Relaxed crystal structures

Zr3TiN (C2/m), relaxed in PBEsol:
{"group": "C2/m", "cell": {"a": 7.502, "b": 9.785, "c": 5.971, "beta": 126.33}, "sites": [["Zr", "4i", 0.0585, 0, 0.2994], ["Zr", "8j", 0.2497, 0.2298, 0.7525], ["Ti", "4i", 0.448, 0, 0.1887], ["N", "4i", 0.2603, 0, 0.7616]]}
